Relaxed structures from a DFT study of the gas-phase oxidative addition Ir(MeCp) + SiH2Cl2 → IrH(SiHCl2)(MeCp)

They can include metastable forms and fragments. Learned potentials proposed many of the starting structures.

A free molecule (6 C, 2 Cl, 9 H, 1 Ir and 1 Si atoms, singlet), relaxed in ωB97X-D3(BJ):
19
pbc="F F F"
Ir -0.216 0.963 -0.437
C 0.885 -1.575 1.334
H 0.203 -1.384 2.175
H 1.833 -1.055 1.535
H 1.09 -2.657 1.288
C 0.287 -1.11 0.041
C 1.023 -0.616 -1.11
H 2.108 -0.551 -1.182
C 0.082 -0.417 -2.195
H 0.322 -0.074 -3.2
C -1.206 -0.667 -1.681
H -2.142 -0.534 -2.224
C -1.093 -1.111 -0.31
H -1.916 -1.411 0.336
Cl -0.535 1.551 3.276
Si -0.056 2.224 1.39
H 0.605 3.52 1.639
Cl -1.89 2.684 0.294
H 0.617 2.22 -0.968

The reactants' complex (6 C, 2 Cl, 9 H, 1 Ir and 1 Si atoms, triplet), relaxed in ωB97X-D3(BJ):
19
pbc="F F F"
Ir 0.238 0.413 0.507
C -1.836 -0.703 -1.882
H -1.978 -1.498 -2.632
H -2.696 -0.723 -1.197
H -1.834 0.264 -2.407
C -0.552 -0.909 -1.135
C -0.388 -1.689 0.059
H -1.179 -2.229 0.577
C 0.988 -1.611 0.453
H 1.442 -2.111 1.309
C 1.686 -0.812 -0.525
H 2.755 -0.605 -0.535
C 0.736 -0.403 -1.518
H 0.943 0.201 -2.401
Cl -1.238 2.236 0.941
Si 0.531 2.258 2.222
H 0.553 1.255 3.313
H 1.795 2.678 1.572
Cl 0.033 3.987 3.28
